Relaxed structures from a DFT study of F on C's site in SiC (P63mc); 4H polytype, on the quasi-cubic site of C

They can include metastable forms, forms that only their symmetry keeps from distorting, and reference structures, such as a clean host or a free molecule. Many lattices were held, and may come from another functional. Learned potentials proposed many of the starting structures, and made any amorphous part.

A supercell with the defect (79 C, 1 F and 80 Si atoms, charge +2, net moment 1 μB), relaxed in HSE06:
160
Lattice="-6.1558 10.6622 0 7.6948 -2.6655 -10.0772 -12.3116 -5.3311 0" pbc="T T T"
Si 0.005 -5.332 -10.076
Si -4.636 -2.679 -10.059
Si -1.515 -2.682 -10.054
Si 0.028 -0.013 -10.054
Si -1.536 2.689 -10.057
C -6.166 -5.321 -8.199
C -3.075 -5.324 -8.197
C -7.7 -2.659 -8.191
C -4.621 -2.663 -8.182
C -1.537 -2.665 -8.179
C 1.535 -2.664 -8.189
C 4.605 -2.661 -8.199
C -9.238 0.005 -8.188
C -6.155 0.005 -8.195
C -3.081 0.002 -8.204
C 0.002 0.001 -8.179
C 3.074 0.004 -8.191
C -10.781 2.672 -8.185
C -7.698 2.668 -8.188
C -4.619 2.663 -8.195
C -1.541 2.669 -8.181
C 1.536 2.669 -8.19
C -6.157 5.331 -8.188
C -3.08 5.331 -8.19
C -0.005 5.328 -8.198
Si -4.623 -6.192 -7.601
Si -3.08 -3.551 -7.558
Si 0.001 -3.555 -7.555
Si -6.165 -3.546 -7.563
Si -7.697 -0.885 -7.564
Si -4.62 -0.885 -7.56
Si -1.54 -0.887 -7.558
Si 1.54 -0.889 -7.555
Si 4.609 -0.884 -7.571
Si -9.233 1.777 -7.581
Si -6.158 1.778 -7.562
Si -3.081 1.778 -7.56
Si 0 1.78 -7.555
Si 3.074 1.78 -7.562
Si -7.695 4.447 -7.565
Si -4.618 4.443 -7.562
Si -1.545 4.446 -7.558
Si 1.534 4.443 -7.565
Si -3.087 7.108 -7.565
Si -0.027 7.101 -7.601
C -7.705 -6.214 -5.671
C -3.084 -3.556 -5.662
C -9.239 -3.549 -5.666
C -6.164 -3.543 -5.669
C -10.778 -0.885 -5.666
C -7.701 -0.877 -5.667
C -4.621 -0.886 -5.666
C -1.546 -0.887 -5.667
C 1.533 -0.887 -5.663
C -12.344 1.773 -5.692
C -6.165 1.779 -5.666
C -3.083 1.777 -5.668
C -0.005 1.78 -5.663
C -7.699 4.445 -5.666
C -4.619 4.442 -5.666
C -1.541 4.448 -5.661
C -10.785 4.473 -5.693
C -6.162 7.108 -5.663
C -3.09 7.108 -5.669
C -9.253 1.79 -5.643
Si -10.816 2.693 -5.322
Si -6.18 -5.309 -5.064
Si -9.242 -0.007 -5.05
Si -7.689 2.678 -5.05
Si -9.228 5.336 -5.056
Si 0 5.327 -5.054
Si -1.569 8.008 -5.064
Si -7.703 -2.657 -5.049
Si -4.621 -2.661 -5.044
Si -1.542 -2.662 -5.045
Si -6.157 0.003 -5.042
Si -3.081 0.002 -5.042
Si -0.006 0.002 -5.043
Si 3.066 0.008 -5.045
Si -4.617 2.668 -5.046
Si -1.543 2.667 -5.045
Si 1.534 2.665 -5.044
Si -6.153 5.335 -5.045
Si -3.082 5.334 -5.043
Si -4.627 8 -5.044
F -11.124 2.873 -3.459
C -9.242 -5.327 -3.153
C -10.774 -2.664 -3.152
C -7.689 -2.662 -3.157
C -4.617 -2.671 -3.153
C -12.309 0.014 -3.156
C -9.208 -0.014 -3.158
C -6.151 -0.002 -3.152
C -3.079 -0.001 -3.153
C -0.006 0 -3.153
C -13.882 2.665 -3.165
C -7.667 2.652 -3.157
C -4.605 2.663 -3.156
C -1.543 2.668 -3.155
C -9.242 5.319 -3.156
C -6.154 5.329 -3.152
C -3.075 5.335 -3.152
C -12.323 5.355 -3.165
C -7.701 7.997 -3.155
C -4.631 7.995 -3.154
Si -10.782 -4.443 -2.523
Si -7.718 -4.42 -2.519
Si -12.317 -1.795 -2.519
Si -9.224 -1.806 -2.516
Si -6.15 -1.777 -2.519
Si -3.08 -1.775 -2.523
Si -13.859 0.889 -2.511
Si -7.674 0.877 -2.506
Si -4.611 0.888 -2.522
Si -1.542 0.887 -2.524
Si -15.428 3.562 -2.521
Si -6.115 3.56 -2.515
Si -3.073 3.556 -2.523
Si -12.514 3.67 -2.494
Si -10.775 6.227 -2.511
Si -7.678 6.235 -2.52
Si -4.616 6.223 -2.52
Si -6.164 8.889 -2.523
Si -10.74 0.635 -2.411
Si -8.992 3.657 -2.409
C -12.302 3.548 -0.66
C -10.773 -4.441 -0.626
C -12.312 -1.776 -0.627
C -9.227 -1.78 -0.625
C -6.154 -1.778 -0.625
C -13.849 0.888 -0.623
C -10.766 0.87 -0.594
C -7.691 0.888 -0.619
C -4.618 0.891 -0.628
C -1.541 0.891 -0.627
C -15.391 3.555 -0.627
C -9.213 3.559 -0.596
C -6.15 3.555 -0.624
C -3.079 3.558 -0.629
C -13.85 6.219 -0.626
C -10.769 6.219 -0.623
C -7.694 6.22 -0.628
C -4.618 6.223 -0.625
C -9.234 8.886 -0.628
C -6.157 8.888 -0.626
Si -10.771 -2.665 -0.008
Si -6.148 -0.004 0
Si -3.083 0.001 -0.013
Si -0.005 0.002 -0.012
Si -13.863 2.657 -0.002
Si -10.767 2.661 -0.009
Si -4.612 2.664 -0.002
Si -1.547 2.666 -0.011
Si -15.394 5.332 -0.004
Si -12.309 5.343 0
Si -6.154 5.332 0
Si -3.086 5.33 -0.002
Si -10.772 8.002 -0.002
Si -7.698 7.999 -0.01
Si -4.623 7.997 -0.005
